Relaxed crystal structures

PbThI6 (P-31c), relaxed in r2SCAN+rVV10:
{"group": "P-31c", "cell": {"a": 7.624, "c": 14.1}, "sites": [["Pb", "2b", 0, 0, 0], ["Th", "2c", "1/3", "2/3", 0.25], ["I", "12i", -0.0087, 0.3456, 0.1267]]}

PbThF6 (P21/m), relaxed in r2SCAN+rVV10:
{"group": "P2_1/m", "cell": {"a": 7.362, "b": 4.117, "c": 7.332, "beta": 89.92}, "sites": [["Th", "2e", 0.7494, 0.25, 0.0881], ["Pb", "2e", 0.2713, 0.25, 0.4251], ["F", "2e", 0.4305, 0.25, 0.0895], ["F", "2e", 0.3236, 0.25, 0.7638], ["F", "2e", 0.5943, 0.25, 0.4184], ["F", "2e", 0.7682, 0.25, 0.7775], ["F", "2e", 0.9292, 0.25, 0.335], ["F", "2e", 0.0885, 0.25, 0.0004]]}

ThSnF6 (P21/m), relaxed in r2SCAN+rVV10:
{"group": "P2_1/m", "cell": {"a": 7.369, "b": 4.068, "c": 7.469, "beta": 91.55}, "sites": [["Th", "2e", 0.7466, 0.25, 0.0642], ["Sn", "2e", 0.2782, 0.25, 0.4614], ["F", "2e", 0.4287, 0.25, 0.0882], ["F", "2e", 0.336, 0.25, 0.7652], ["F", "2e", 0.5773, 0.25, 0.4357], ["F", "2e", 0.7643, 0.25, 0.7664], ["F", "2e", 0.9081, 0.25, 0.3156], ["F", "2e", 0.089, 0.25, -0.007]]}

ThSnCl6 (P-6), relaxed in r2SCAN+rVV10:
{"group": "P-6", "cell": {"a": 7.416, "c": 4.323}, "sites": [["Th", "1c", "1/3", "2/3", 0], ["Sn", "1f", "2/3", "1/3", 0.5], ["Cl", "3j", 0.3848, 0.3146, 0], ["Cl", "3k", 0.6111, 0.709, 0.5]]}

PbThBr6 (P-6), relaxed in r2SCAN+rVV10:
{"group": "P-6", "cell": {"a": 7.941, "c": 4.502}, "sites": [["Th", "1c", "1/3", "2/3", 0], ["Pb", "1f", "2/3", "1/3", 0.5], ["Br", "3j", 0.3809, 0.3118, 0], ["Br", "3k", 0.6112, 0.7097, 0.5]]}

ThSnF6 (P21), relaxed in r2SCAN+rVV10:
{"group": "P2_1", "cell": {"a": 7.35, "b": 4.084, "c": 7.459, "beta": 90.69}, "sites": [["Th", "2a", 0.7458, 0.25, 0.0677], ["Sn", "2a", 0.274, 0.3254, 0.4586], ["F", "2a", 0.4283, 0.249, 0.0874], ["F", "2a", 0.3344, 0.2485, 0.7671], ["F", "2a", 0.5746, 0.246, 0.4284], ["F", "2a", 0.7631, 0.2402, 0.7658], ["F", "2a", 0.9073, 0.2267, 0.3191], ["F", "2a", 0.0882, 0.2478, -0.0039]]}

ThSnF6 (P21), relaxed in r2SCAN:
{"group": "P2_1", "cell": {"a": 7.413, "b": 4.094, "c": 7.578, "beta": 91.37}, "sites": [["Th", "2a", 0.7458, 0.25, 0.0612], ["Sn", "2a", 0.2754, 0.3279, 0.4688], ["F", "2a", 0.4309, 0.2472, 0.0854], ["F", "2a", 0.3331, 0.2502, 0.7689], ["F", "2a", 0.5722, 0.2489, 0.4321], ["F", "2a", 0.7617, 0.2372, 0.7665], ["F", "2a", 0.9014, 0.2284, 0.3131], ["F", "2a", 0.0895, 0.2474, -0.0037]]}

ThSnI6 (P-31c), relaxed in r2SCAN+rVV10:
{"group": "P-31c", "cell": {"a": 7.572, "c": 13.995}, "sites": [["Sn", "2b", 0, 0, 0], ["Th", "2c", "1/3", "2/3", 0.25], ["I", "12i", -0.0092, 0.3415, 0.1257]]}
